Relaxed point defects in MoRb2O4 (C2/m)

Each is one defect in a periodic cell, named by the atoms that it adds and removes. Nearby atoms may have rearranged, and its site needn't be the most stable one. Unless it was free, the lattice is the bulk crystal's, which may come from another functional.

One O vacancy (Mo8O31Rb16, charge +2), loosely relaxed in r2SCAN+rVV10:
55
Lattice="3.262 6.141 -6.9491 3.262 -6.141 -6.9491 -9.4908 0 -7.1479" pbc="T T T"
Mo -1.309 -0.469 -19.024
O -2.834 0.262 -18.654
O -3.079 -2.864 -16.62
Rb -3.571 0.18 -15.803
Rb 1.042 0.185 -15.582
O -1.429 -1.695 -14.651
O -1.387 1.521 -14.573
O 1.637 -1.707 -13.538
O -4.808 -1.511 -13.524
O -4.789 1.382 -13.514
O 1.734 1.561 -13.317
O -4.774 4.534 -13.35
O -3.396 -5.451 -12.602
Mo 1.52 -3.135 -12.498
Mo -4.875 -0.066 -12.504
Mo 1.59 3.04 -12.361
Rb -7.016 -3.053 -12.323
Rb -0.45 -0.082 -12.292
Rb -2.603 2.655 -12.259
Rb -2.691 -2.828 -12.215
Rb 3.66 -0.109 -12.116
O -0.007 -3.092 -11.605
O -6.369 -0.024 -11.559
O -3.427 -0.072 -11.474
O 0.025 3.065 -11.523
O 2.903 -3.142 -11.385
O 2.949 3.125 -11.229
O -3.9 4.712 -10.545
O -5.96 -3.122 -9.676
O 0.354 -0.053 -9.605
O -3.03 -3.122 -9.457
O 3.267 -0.078 -9.371
Mo -4.694 3.589 -9.202
O -3.851 2.096 -9.046
Rb -0.191 -3.102 -8.78
Rb -2.363 -0.234 -8.755
Rb -6.495 0.078 -8.773
Rb -0.266 3.06 -8.781
Rb 3.708 -3.014 -8.668
Mo -4.571 -3.133 -8.58
Rb 3.892 3.089 -8.598
Mo 1.732 -0.016 -8.488
O -4.705 -1.729 -7.51
O 1.642 1.459 -7.527
O 1.76 -4.739 -7.386
O 1.631 -1.417 -7.425
O 1.715 4.671 -7.437
O -1.584 -1.705 -6.477
O -1.689 1.55 -6.542
Rb -3.737 -0.085 -5.318
Rb 2.379 2.87 -5.303
Rb 0.299 -0.043 -5.098
O -2.711 0.022 -2.654
O 0.216 -0.014 -2.253
Mo -1.377 -0.019 -1.477

One O vacancy (Mo8O31Rb16, charge +1, atomic moments summing to 0.9 μB), loosely relaxed in r2SCAN+rVV10:
55
Lattice="3.262 6.141 -6.9491 3.262 -6.141 -6.9491 -9.4908 0 -7.1479" pbc="T T T"
Mo -1.423 -0.335 -19.07
O -3.016 0.321 -18.713
Rb -3.451 0.132 -15.808
Rb 0.925 0.128 -15.582
O -1.338 -1.649 -14.683
O -1.388 1.627 -14.519
O 1.683 -1.696 -13.471
O -4.824 -1.567 -13.504
O -4.794 1.315 -13.543
O 1.688 1.591 -13.353
O -4.816 4.507 -13.33
O -3.428 -5.406 -12.747
Mo -4.878 -0.109 -12.504
Mo 1.548 -3.122 -12.438
Mo 1.552 3.046 -12.359
Rb -7.04 -3.072 -12.303
Rb -2.635 -2.851 -12.328
Rb -0.496 -0.069 -12.316
Rb -2.709 2.76 -12.263
Rb 3.632 -0.062 -12.087
O -6.374 -0.067 -11.562
O 0.021 -3.058 -11.548
O -3.426 -0.1 -11.48
O -0.019 3.08 -11.537
O 2.936 -3.149 -11.328
O 2.898 3.07 -11.208
O -4.126 4.804 -10.58
O -6.009 -3.082 -9.633
O 0.428 -0.028 -9.631
O -3.061 -3.153 -9.534
O -6.153 2.85 -9.52
O 3.334 -0.094 -9.31
O -3.221 2.4 -9.193
Mo -4.551 3.533 -9.231
Rb -0.238 -3.126 -8.76
Rb -2.336 -0.193 -8.775
Rb -0.304 3.005 -8.768
Rb -6.624 0.004 -8.731
Mo -4.569 -3.082 -8.603
Rb 3.806 -3.069 -8.63
Mo 1.773 -0.036 -8.474
Rb 3.882 3.084 -8.544
O -4.608 -1.622 -7.605
O 1.656 1.412 -7.474
O 1.727 -4.738 -7.416
O 1.625 -1.461 -7.446
O 1.639 4.665 -7.427
O -1.681 1.554 -6.472
O -1.583 -1.676 -6.444
Rb -3.803 -0.068 -5.317
Rb 2.457 2.903 -5.238
Rb 0.318 -0.038 -5.112
O -2.809 0.018 -2.637
O 0.115 -0.07 -2.304
Mo -1.454 -0.039 -1.483

One Rb vacancy (Mo8O32Rb15, charge -1), relaxed in r2SCAN+rVV10:
55
Lattice="3.262 6.141 -6.9491 3.262 -6.141 -6.9491 -9.4908 0 -7.1479" pbc="T T T"
Mo -1.632 -0.001 -19.487
O -3.212 0 -18.692
O -0.355 0.002 -18.273
Rb -3.342 -0.003 -15.874
Rb 0.899 -0.001 -15.748
O -1.38 -1.604 -14.551
O -1.382 1.599 -14.556
O -4.72 -4.705 -13.554
O 1.742 -1.586 -13.491
O -4.601 -1.443 -13.505
O -4.601 1.438 -13.508
O 1.742 1.588 -13.495
O -4.719 4.7 -13.549
Mo 1.608 -3.01 -12.457
Mo -4.735 -0.001 -12.49
Mo 1.607 3.008 -12.457
Rb -6.917 -3.039 -12.422
Rb -6.917 3.035 -12.422
Rb -2.616 -3.29 -12.276
Rb -0.579 0 -12.29
Rb -2.615 3.287 -12.274
Rb 3.6 0.001 -12.119
O -6.321 -0.001 -11.689
O 0.075 -2.901 -11.588
O 0.074 2.899 -11.589
O 2.988 -3.025 -11.326
O -3.412 0 -11.315
O 2.987 3.019 -11.326
O -5.955 -3.212 -9.784
O -5.952 3.22 -9.788
O 0.432 -0.001 -9.595
O -3.005 -3.142 -9.518
O -3.003 3.138 -9.516
O 3.358 -0.002 -9.336
Rb -6.612 -0.007 -8.893
Rb -0.229 -3.086 -8.836
Rb -0.227 3.088 -8.836
Mo -4.562 -3.142 -8.675
Mo -4.561 3.141 -8.676
Rb 3.957 -3.048 -8.621
Rb 3.957 3.045 -8.621
Rb -2.534 -0.001 -8.522
Mo 1.807 -0.001 -8.48
O -4.707 -1.681 -7.712
O -4.713 1.676 -7.719
O 1.737 -4.691 -7.478
O 1.703 -1.443 -7.467
O 1.705 1.445 -7.472
O 1.74 4.695 -7.468
O -1.538 -1.708 -6.532
O -1.539 1.709 -6.536
Rb 0.279 0.002 -5.182
O -2.797 -0.009 -2.636
O 0.121 -0.003 -2.413
Mo -1.424 -0.001 -1.534

One interstitial Rb atom (Mo8O32Rb17, charge +1), loosely relaxed in r2SCAN+rVV10:
57
Lattice="3.262 6.141 -6.9491 3.262 -6.141 -6.9491 -9.4908 0 -7.1479" pbc="T T T"
Mo -1.719 0.028 -19.385
O -3.326 -0.066 -18.634
O -0.411 0.217 -18.204
Rb -5.394 -2.984 -15.796
Rb -3.204 0.063 -15.799
Rb 0.919 -0.017 -15.658
O -1.395 -1.593 -14.46
O -1.134 1.631 -14.429
O 2.009 1.623 -13.553
O -4.979 -4.716 -13.536
O 1.577 -1.689 -13.487
O -4.507 1.572 -13.541
O -4.696 4.718 -13.387
O -4.796 -1.3 -13.33
Mo 1.469 -3.153 -12.517
Mo -4.669 0.217 -12.435
Mo 1.643 2.955 -12.435
Rb -6.942 3.124 -12.392
Rb -2.879 -3.083 -12.264
Rb -0.52 -0.077 -12.242
Rb -2.626 3.158 -12.143
Rb 3.279 -0.353 -11.741
O -0.07 -3.2 -11.644
Rb -7.045 -2.108 -11.604
O 0.131 2.612 -11.598
O -6.148 0.441 -11.476
O 2.876 -3.154 -11.429
O -3.23 0.167 -11.406
O 3.047 2.977 -11.337
O -5.899 3.257 -9.718
O 0.659 -0.184 -9.579
O -5.963 -3.246 -9.489
O -3.057 -2.908 -9.488
O -2.977 3.173 -9.405
O 1.79 -4.684 -9.001
O 3.492 -0.148 -9.04
Rb -0.347 -2.872 -8.932
Rb -0.194 2.955 -8.822
Rb -6.62 0.044 -8.693
Rb -2.505 -0.007 -8.729
Mo -4.543 3.154 -8.579
Mo -4.505 -3.076 -8.491
Rb 3.945 2.893 -8.523
Mo 1.888 -0.125 -8.308
O -4.708 1.686 -7.606
O -4.691 -1.626 -7.502
O 1.646 5.125 -7.515
O 1.694 1.367 -7.384
O 1.673 -1.548 -7.265
O -1.679 1.577 -6.616
Rb 1.644 -4.345 -6.393
O -1.692 -1.7 -6.438
Rb -3.94 0.048 -5.406
Rb 0.183 0.105 -5.284
O -2.391 -0.925 -3.335
O 0.412 -0.639 -2.618
Mo -1.262 -0.29 -2.143

O in place of one Rb atom (Mo8O33Rb15, charge +1), loosely relaxed in r2SCAN+rVV10:
56
Lattice="3.262 6.141 -6.9491 3.262 -6.141 -6.9491 -9.4908 0 -7.1479" pbc="T T T"
Mo -1.629 0.025 -19.474
O -3.203 0.091 -18.665
O -0.352 0.079 -18.258
Rb -3.333 0.01 -15.86
Rb 0.971 -0.071 -15.788
O -1.4 -1.567 -14.534
O -1.251 1.709 -14.484
O -4.72 -4.707 -13.572
O 1.739 -1.607 -13.466
O -4.631 -1.483 -13.497
O -4.619 1.402 -13.547
O -4.696 4.7 -13.507
O 1.709 1.634 -13.435
Mo 1.594 -3.05 -12.456
Mo -4.775 -0.027 -12.512
Rb -6.909 -3.041 -12.414
Rb -6.934 3.028 -12.384
Mo 1.372 2.987 -12.421
Rb -2.619 -3.331 -12.304
Rb -0.621 -0.174 -12.258
Rb -2.809 3.163 -12.167
Rb 3.603 -0.059 -12.075
O -6.353 -0.022 -11.702
O 0.046 -2.951 -11.613
O -0.039 2.634 -11.497
O 2.745 3.265 -11.394
O 2.946 -3.067 -11.296
O -3.45 0 -11.333
O -5.892 3.255 -9.804
O -5.785 -2.931 -9.569
O 0.464 0.028 -9.613
O -2.918 -3.166 -9.455
O -2.953 3.189 -9.455
O 3.359 -0.041 -9.272
Rb -0.104 -3.128 -8.914
Rb -6.609 0.085 -8.897
Rb -2.336 0.356 -8.813
Mo -4.54 3.178 -8.654
Rb -0.16 3.169 -8.732
Mo -4.383 -3.041 -8.55
Rb 3.959 -3.028 -8.623
Rb 3.936 3.074 -8.556
Mo 1.794 0.004 -8.444
O -4.682 1.694 -7.73
O 1.721 -4.675 -7.464
O -4.438 -1.433 -7.465
O 1.704 1.465 -7.464
O 1.585 -1.418 -7.405
O 1.783 4.718 -7.393
O -2.193 -1.652 -6.702
O -1.522 1.67 -6.533
O -3.519 -1.051 -6.417
Rb 0.291 0.059 -5.124
O -2.739 -0.076 -2.623
O 0.161 -0.019 -2.36
Mo -1.385 -0.003 -1.49

O in place of one Rb atom (Mo8O33Rb15, charge -1), loosely relaxed in r2SCAN+rVV10:
56
Lattice="3.262 6.141 -6.9491 3.262 -6.141 -6.9491 -9.4908 0 -7.1479" pbc="T T T"
Mo -1.479 -0.129 -19.573
O -3.003 -0.243 -18.688
O -0.088 -0.078 -18.455
Rb -3.298 -0.055 -15.929
Rb 0.807 -0.08 -15.734
O -1.399 -1.693 -14.551
O -1.362 1.57 -14.579
O -4.648 -4.86 -13.672
O -4.616 -1.425 -13.586
O -4.534 1.416 -13.605
O -4.589 4.573 -13.632
O 1.709 -1.719 -13.548
O 1.651 1.529 -13.49
Mo -4.688 0.003 -12.562
Mo 1.539 2.976 -12.481
Mo 1.7 -3.093 -12.438
Rb -0.525 -0.099 -12.384
Rb -6.922 2.99 -12.424
Rb -2.8 -3.17 -12.276
Rb 3.754 0.064 -12.216
Rb -2.7 3.034 -12.249
O -6.213 0.144 -11.69
O -0.022 3.058 -11.654
O 0.121 -3.163 -11.62
O -3.306 -0.038 -11.433
O 3.022 -2.83 -11.296
O 2.843 2.951 -11.298
O 0.5 0.203 -9.8
O -5.863 -3.056 -9.719
O -5.898 2.98 -9.716
O -2.953 -3.137 -9.509
O 3.443 0.057 -9.456
O -2.975 3.042 -9.473
Rb -6.495 -0.065 -8.955
Rb -0.23 -3.178 -8.848
Rb -0.174 3.018 -8.846
Rb -2.322 -0.021 -8.731
Mo 1.861 0.025 -8.666
Rb 4.079 2.925 -8.723
Mo -4.49 -3.11 -8.618
Mo -4.519 3.007 -8.607
Rb 3.908 -3.057 -8.479
O 1.671 -1.488 -7.795
O 1.667 -4.839 -7.573
O -4.547 -1.677 -7.584
O -4.574 1.562 -7.592
O 1.784 4.657 -7.589
O 1.785 1.359 -7.517
O -1.526 -1.74 -6.563
O -1.322 1.558 -6.415
Rb -3.692 -0.021 -5.388
Rb 0.684 -0.483 -5.332
O -0.172 0.757 -3.011
O -2.921 -0.192 -2.663
O 0.296 -0.57 -2.436
Mo -1.456 -0.064 -1.69

O in place of one Rb atom (Mo8O33Rb15, charge -3), loosely relaxed in r2SCAN+rVV10:
56
Lattice="3.262 6.141 -6.9491 3.262 -6.141 -6.9491 -9.4908 0 -7.1479" pbc="T T T"
Mo -1.391 -0.008 -19.322
O -3.267 0.006 -18.998
O -1.204 -0.045 -17.497
Rb 1.082 -0.006 -16.207
Rb -3.347 0.003 -16.035
Rb -5.442 -3.146 -15.693
Rb -5.441 3.137 -15.696
O -1.354 -1.572 -14.602
O -1.357 1.58 -14.594
O 1.744 -1.647 -13.556
O 1.743 1.643 -13.555
O -4.691 -1.438 -13.545
O -4.671 1.437 -13.538
O -4.736 -4.629 -13.399
O -4.733 4.622 -13.406
Mo -4.699 -0.003 -12.513
Rb -6.877 -3.265 -12.434
Rb -2.612 -3.207 -12.448
Mo 1.718 -3.004 -12.433
Rb -0.509 -0.003 -12.43
Mo 1.717 3.002 -12.434
Rb -2.607 3.209 -12.445
Rb -6.872 3.262 -12.429
Rb 3.634 -0.003 -12.253
O 0.139 -3.063 -11.642
O 0.139 3.058 -11.64
O -6.176 0.005 -11.523
O -3.24 -0.017 -11.521
O 3.033 -2.821 -11.249
O 3.031 2.815 -11.249
O -5.938 -3.111 -9.766
O -5.942 3.102 -9.762
O -2.951 -3.383 -9.707
O 0.596 0 -9.743
O -2.946 3.365 -9.706
O 3.461 -0.008 -9.421
Rb -0.341 -2.811 -8.894
Rb -0.337 2.801 -8.893
Mo -4.454 -3.227 -8.782
Mo -4.454 3.23 -8.785
Rb -6.412 0.005 -8.573
Mo 1.924 -0.004 -8.57
O 1.578 -4.686 -7.76
O -4.368 -1.765 -7.818
O -4.372 1.776 -7.808
O 1.577 4.68 -7.762
O 1.794 -1.444 -7.552
O 1.802 1.434 -7.549
O -1.244 -1.674 -6.407
O -1.243 1.671 -6.407
Rb -3.423 0 -5.876
O -6.029 0.01 -5.464
Rb 0.625 -0.003 -5.168
O -2.532 0.002 -3.12
O 0.269 -0.005 -2.387
Mo -1.397 -0.002 -1.765

O in place of one Rb atom (Mo8O33Rb15, charge -2, atomic moments summing to 0.9 μB), loosely relaxed in r2SCAN+rVV10:
56
Lattice="3.262 6.141 -6.9491 3.262 -6.141 -6.9491 -9.4908 0 -7.1479" pbc="T T T"
Mo -1.459 -0.005 -19.476
O -3.199 0.012 -18.951
O -1.122 -0.081 -17.591
Rb -3.27 -0.001 -16.004
Rb 1.025 -0.004 -15.924
O -1.371 -1.595 -14.592
O -1.376 1.596 -14.586
O 1.745 -1.624 -13.56
O -4.643 -1.442 -13.614
O -4.634 1.448 -13.605
O 1.742 1.621 -13.56
O -4.68 4.682 -13.559
O -4.673 -4.677 -13.542
Mo -4.698 0 -12.591
Rb -6.85 -3.165 -12.489
Mo 1.705 -2.994 -12.453
Mo 1.702 2.992 -12.453
Rb -6.847 3.164 -12.484
Rb -2.629 -3.162 -12.358
Rb -0.532 -0.001 -12.38
Rb -2.632 3.179 -12.353
Rb 3.645 -0.001 -12.224
O -6.211 0.001 -11.657
O 0.138 -3.028 -11.636
O 0.135 3.028 -11.638
O -3.29 -0.01 -11.534
O 3.059 -2.842 -11.305
O 3.055 2.838 -11.304
O -5.905 -3.095 -9.795
O 0.686 0.001 -9.784
O -5.905 3.076 -9.792
O -2.952 -3.303 -9.61
O -2.944 3.277 -9.605
O 3.543 -0.006 -9.392
Rb -0.29 -2.84 -8.885
Rb -0.284 2.834 -8.883
Rb -6.421 0.004 -8.83
Mo -4.476 -3.169 -8.727
Mo -4.473 3.164 -8.728
Rb 4.047 -3.114 -8.646
Mo 1.979 -0.003 -8.58
Rb 4.046 3.106 -8.649
O 1.648 -4.691 -7.686
O -4.492 -1.722 -7.733
O -4.494 1.726 -7.723
O 1.65 4.687 -7.684
O 1.822 -1.442 -7.564
O 1.829 1.434 -7.56
O -1.317 -1.68 -6.437
O -1.316 1.677 -6.436
Rb -3.475 0 -5.775
Rb 0.556 -0.002 -5.227
O -6.106 0.013 -5.137
O -2.636 -0.003 -2.983
O 0.225 -0.002 -2.442
Mo -1.402 -0.002 -1.72

O in place of one Mo atom (Mo7O33Rb16, charge -2, atomic moments summing to 1.7 μB), loosely relaxed in r2SCAN+rVV10:
56
Lattice="3.262 6.141 -6.9491 3.262 -6.141 -6.9491 -9.4908 0 -7.1479" pbc="T T T"
O -1.587 -0.008 -19.991
O -3.576 -0.007 -18.481
O 0.349 -0.011 -18.134
Rb -3.25 -0.012 -15.857
Rb 0.851 -0.015 -15.621
O -1.351 -1.671 -14.501
O -1.344 1.643 -14.518
O -4.8 -4.962 -13.849
O -4.794 4.942 -13.843
O 1.646 -1.674 -13.473
O -4.628 -1.457 -13.531
O -4.63 1.438 -13.538
O 1.649 1.657 -13.481
Mo -4.751 -0.007 -12.524
Rb -6.733 -3.476 -12.37
Mo 1.576 -3.102 -12.445
Mo 1.576 3.079 -12.444
Rb -6.73 3.461 -12.367
Rb -0.658 -0.008 -12.311
Rb -2.97 -3.573 -12.216
Rb -2.969 3.547 -12.212
Rb 3.431 -0.01 -12.122
O -6.301 -0.005 -11.683
O 0.01 -3.149 -11.625
O 0.008 3.12 -11.627
O -3.41 -0.001 -11.361
O 2.92 -3.035 -11.287
O 2.917 3 -11.283
O -5.916 -3.01 -9.653
O -5.915 2.995 -9.652
O 0.47 -0.013 -9.648
O -2.99 -2.975 -9.435
O -2.989 2.968 -9.427
O 3.386 -0.017 -9.316
Rb -6.572 -0.012 -8.902
Rb -0.231 -3.09 -8.845
Rb -0.228 3.071 -8.845
Rb -2.409 -0.011 -8.724
Rb 3.971 -3.1 -8.592
Mo -4.524 -3.038 -8.552
Rb 3.972 3.083 -8.592
Mo 1.83 -0.012 -8.489
Mo -4.525 3.017 -8.547
O 1.654 -4.687 -7.538
O -4.607 -1.611 -7.526
O 1.708 -1.451 -7.478
O 1.712 1.433 -7.485
O -4.607 1.582 -7.532
O 1.652 4.671 -7.53
O -1.48 -1.628 -6.505
O -1.485 1.61 -6.514
Rb -3.67 -0.011 -5.348
Rb 0.485 -0.003 -5.193
O -2.826 -0.015 -2.67
O 0.062 -0.015 -2.488
Mo -1.44 -0.011 -1.556

O in place of one Mo atom (Mo7O33Rb16, charge -4), loosely relaxed in r2SCAN+rVV10:
56
Lattice="3.262 6.141 -6.9491 3.262 -6.141 -6.9491 -9.4908 0 -7.1479" pbc="T T T"
O -3.716 -0.003 -18.15
O 0.698 -0.001 -18.048
Rb -3.229 0.002 -15.716
Rb 0.789 -0.002 -15.546
O -1.322 -1.707 -14.445
O -1.318 1.706 -14.449
O -4.792 -4.913 -14.077
O -4.787 4.921 -14.065
O 1.676 -1.629 -13.455
O -4.609 -1.444 -13.491
O -4.6 1.451 -13.493
O 1.678 1.632 -13.462
Mo 1.588 -3.076 -12.461
Mo -4.773 0.005 -12.492
Mo 1.59 3.075 -12.462
Rb -6.62 -3.765 -12.265
Rb -0.722 0.002 -12.303
Rb -6.617 3.762 -12.264
Rb -3.045 -3.822 -12.179
Rb -3.041 3.819 -12.178
Rb 3.482 0.001 -12.061
O -6.365 0.011 -11.74
O 0.021 -3.115 -11.643
O 0.024 3.111 -11.643
O 2.919 -3.047 -11.291
O -3.498 0.002 -11.256
O 2.922 3.04 -11.293
O 0.317 0 -9.698
O -5.883 -2.962 -9.61
O -5.885 2.963 -9.607
O -2.97 -2.931 -9.402
O -2.972 2.932 -9.4
O 3.209 0.002 -9.271
Rb -6.486 -0.001 -8.971
Rb -0.23 -3.304 -8.891
Rb -0.233 3.307 -8.89
Rb 3.972 -2.894 -8.659
Rb -2.395 0 -8.685
Rb 3.971 2.904 -8.656
Mo -4.495 -2.99 -8.509
Mo 1.641 0.002 -8.494
Mo -4.498 2.99 -8.506
O 1.778 -4.629 -7.552
O -4.566 -1.555 -7.495
O 1.529 -1.444 -7.493
O 1.528 1.451 -7.496
O -4.569 1.553 -7.495
O 1.77 4.634 -7.539
O -8.879 0.002 -7.035
O -1.473 -1.655 -6.555
O -1.477 1.656 -6.558
Rb -3.53 -0.001 -5.254
Rb 0.441 0.005 -5.2
O -2.565 -0.003 -2.619
O 0.232 -0.016 -2.549
Mo -1.185 -0.002 -1.481

O in place of one Mo atom (Mo7O33Rb16, charge -1, atomic moments summing to 0.8 μB), loosely relaxed in r2SCAN+rVV10:
56
Lattice="3.262 6.141 -6.9491 3.262 -6.141 -6.9491 -9.4908 0 -7.1479" pbc="T T T"
O -1.769 -0.011 -19.673
O -3.086 -0.01 -18.984
O 0.292 -0.007 -18.143
Rb -3.2 -0.01 -16.066
Rb 0.873 -0.014 -15.598
O -1.374 -1.647 -14.525
O -1.372 1.625 -14.529
O -4.929 -4.969 -13.552
O -4.65 -1.463 -13.552
O -4.647 1.44 -13.559
O -4.936 4.952 -13.56
O 1.702 -1.634 -13.431
O 1.699 1.614 -13.435
Mo -4.74 -0.009 -12.545
Rb -6.855 -3.205 -12.396
Mo 1.606 -3.08 -12.428
Mo 1.602 3.057 -12.429
Rb -6.858 3.184 -12.396
Rb -0.613 -0.01 -12.311
Rb -2.92 -3.438 -12.19
Rb 3.658 -0.009 -12.168
Rb -2.927 3.423 -12.189
O -6.272 -0.006 -11.655
O 0.041 -3.117 -11.607
O 0.036 3.095 -11.609
O -3.377 -0.008 -11.414
O 2.966 -3.048 -11.281
O 2.961 3.019 -11.281
O -5.948 -3.074 -9.679
O 0.514 -0.01 -9.66
O -5.948 3.057 -9.68
O -3.016 -2.972 -9.417
O 3.445 -0.014 -9.375
O -3.016 2.96 -9.417
Rb -0.24 -3.056 -8.838
Rb -6.683 -0.01 -8.771
Rb -0.24 3.032 -8.839
Rb -2.442 -0.012 -8.731
Rb 3.951 -3.153 -8.573
Mo -4.562 -3.056 -8.562
Mo -4.562 3.037 -8.563
Rb 3.951 3.133 -8.576
Mo 1.887 -0.012 -8.53
O 1.627 -4.695 -7.543
O -4.697 -1.629 -7.537
O 1.762 -1.45 -7.516
O 1.765 1.428 -7.517
O -4.695 1.606 -7.542
O 1.624 4.673 -7.544
O -1.487 -1.659 -6.511
O -1.488 1.638 -6.514
Rb -3.679 -0.009 -5.386
Rb 0.466 -0.009 -5.208
O -2.842 -0.01 -2.706
O 0.059 -0.012 -2.463
Mo -1.476 -0.011 -1.575

O in place of one Mo atom (Mo7O33Rb16, charge -3, atomic moments summing to 0.8 μB), loosely relaxed in r2SCAN+rVV10:
56
Lattice="3.262 6.141 -6.9491 3.262 -6.141 -6.9491 -9.4908 0 -7.1479" pbc="T T T"
O -3.616 -0.005 -18.309
O 0.551 0.002 -18.111
Rb -3.242 0 -15.769
Rb 0.843 -0.002 -15.592
O -1.337 -1.672 -14.486
O -1.334 1.67 -14.491
O -4.817 -4.934 -13.958
O -4.816 4.936 -13.955
O 1.66 -1.646 -13.461
O -4.622 -1.445 -13.502
O -4.613 1.449 -13.506
O 1.66 1.651 -13.467
Mo -4.767 0.004 -12.496
Mo 1.583 -3.081 -12.447
Mo 1.584 3.082 -12.448
Rb -6.663 -3.581 -12.316
Rb -0.702 0.002 -12.311
Rb -6.655 3.57 -12.317
Rb -3.015 -3.727 -12.197
Rb -3.014 3.73 -12.197
Rb 3.451 0.007 -12.109
O -6.342 0.01 -11.705
O 0.016 -3.122 -11.631
O 0.017 3.12 -11.631
O 2.922 -3.017 -11.284
O -3.468 0.002 -11.289
O 2.922 3.014 -11.284
O 0.432 0.001 -9.692
O -5.893 -2.975 -9.63
O -5.895 2.976 -9.626
O -2.969 -2.959 -9.418
O -2.972 2.963 -9.416
O 3.339 0 -9.284
Rb -0.222 -3.204 -8.863
Rb -6.511 -0.001 -8.907
Rb -0.223 3.206 -8.862
Rb -2.381 0 -8.693
Rb 3.969 -2.99 -8.635
Rb 3.971 2.995 -8.636
Mo -4.497 -3.015 -8.531
Mo 1.762 0.001 -8.499
Mo -4.5 3.015 -8.529
O 1.722 -4.642 -7.516
O -4.561 -1.587 -7.508
O 1.629 -1.438 -7.492
O 1.632 1.443 -7.495
O -4.562 1.586 -7.508
O 1.716 4.645 -7.507
O -8.893 0.001 -6.912
O -1.468 -1.636 -6.523
O -1.47 1.639 -6.525
Rb -3.607 0 -5.267
Rb 0.46 0.004 -5.185
O -2.654 -0.002 -2.603
O 0.171 -0.009 -2.497
Mo -1.276 -0.002 -1.473

O in place of one Mo atom (Mo7O33Rb16, charge +1, atomic moments summing to 0.8 μB), loosely relaxed in r2SCAN+rVV10:
56
Lattice="3.262 6.141 -6.9491 3.262 -6.141 -6.9491 -9.4908 0 -7.1479" pbc="T T T"
O -1.616 0.007 -19.482
O -2.864 0.008 -18.783
O -0.475 0.005 -18.569
Rb -3.319 -0.002 -15.902
Rb 0.83 -0.002 -15.665
O -1.406 -1.611 -14.52
O -1.407 1.609 -14.521
O -4.68 -1.452 -13.569
O -4.679 1.456 -13.567
O 1.691 -1.625 -13.464
O 1.689 1.627 -13.465
O -4.754 -4.945 -13.348
O -4.755 4.95 -13.338
Mo -4.778 0.002 -12.562
Rb -6.905 -3.052 -12.386
Mo 1.589 -3.069 -12.45
Rb -6.906 3.054 -12.385
Mo 1.589 3.07 -12.45
Rb -0.535 0 -12.287
Rb -2.743 -3.067 -12.236
Rb 3.657 0.001 -12.179
Rb -2.742 3.069 -12.234
O -6.307 0.002 -11.673
O 0.044 -3.089 -11.586
O 0.044 3.09 -11.585
O -3.393 0 -11.453
O 2.973 -3.057 -11.335
O 2.974 3.056 -11.336
O -5.968 -3.1 -9.681
O -5.966 3.101 -9.682
O 0.46 0.001 -9.623
O -3.028 -3.135 -9.477
O -3.026 3.134 -9.477
O 3.395 0 -9.401
Rb -6.601 0 -8.853
Rb -0.221 -3.054 -8.806
Rb -2.424 0 -8.755
Rb -0.22 3.054 -8.805
Rb 3.931 -3.062 -8.667
Rb 3.931 3.06 -8.668
Mo -4.564 -3.1 -8.592
Mo -4.563 3.098 -8.592
Mo 1.852 0 -8.523
O -4.656 -1.653 -7.582
O -4.655 1.65 -7.584
O 1.762 -4.696 -7.496
O 1.756 -1.441 -7.509
O 1.756 1.44 -7.508
O 1.764 4.695 -7.496
O -1.561 -1.631 -6.514
O -1.561 1.633 -6.515
Rb -3.768 0.002 -5.389
Rb 0.4 0.001 -5.221
O -2.807 -0.001 -2.656
O 0.127 0 -2.437
Mo -1.406 0 -1.56

Rb in place of one O atom (Mo8O31Rb17, charge +1), loosely relaxed in r2SCAN+rVV10:
56
Lattice="3.262 6.141 -6.9491 3.262 -6.141 -6.9491 -9.4908 0 -7.1479" pbc="T T T"
Mo -1.455 -0.451 -18.995
O -3.007 0.344 -18.663
O 0.038 -0.022 -18.145
Rb -3.346 0.005 -15.899
Rb 0.917 0.024 -15.572
O -1.374 -1.684 -14.573
O -1.406 1.482 -14.492
Rb -4.629 -4.448 -14.385
O -4.685 1.208 -13.672
O -4.729 -1.725 -13.647
O -4.562 4.813 -13.572
O 1.713 -1.605 -13.5
O 1.786 1.636 -13.365
Mo -4.856 -0.236 -12.676
Mo 1.554 -3.066 -12.532
Rb -6.866 2.895 -12.391
Mo 1.561 3.102 -12.4
Rb -0.502 -0.031 -12.285
Rb 3.73 -0.012 -12.225
Rb -2.759 2.814 -12.236
Rb -2.632 -3.082 -11.998
O -6.436 -0.173 -11.893
O 3.04 -3.217 -11.572
O -0.018 3.07 -11.606
O 0.116 -2.915 -11.51
O -3.571 -0.255 -11.46
O 2.885 3.236 -11.225
O -5.791 -3.14 -9.724
O 0.198 0.225 -9.567
O 3.13 0.273 -9.467
O -3.298 2.694 -9.506
O -6.264 3.037 -9.546
O -2.885 -3.217 -9.302
Rb -6.318 -0.391 -9.198
Rb 3.614 -2.415 -9.14
Rb -0.384 3.213 -8.881
Rb -0.159 -3.082 -8.723
Rb -2.532 -0.048 -8.739
Mo -4.766 2.977 -8.569
Rb 3.945 3.087 -8.573
Mo -4.474 -3.21 -8.528
Mo 1.624 0.246 -8.519
O 1.996 -4.614 -7.555
O -4.614 -1.783 -7.511
O 1.622 -1.216 -7.526
O -5.018 1.613 -7.459
O 1.551 1.668 -7.49
O 1.72 4.789 -7.535
O -1.81 1.657 -6.616
O -1.604 -1.641 -6.517
Rb -3.848 -0.059 -5.37
Rb 2.342 -3.04 -5.151
Rb 0.223 0.048 -5.184
O -2.573 0.161 -2.796
O 0.342 -0.052 -2.344
Mo -1.27 0.053 -1.605
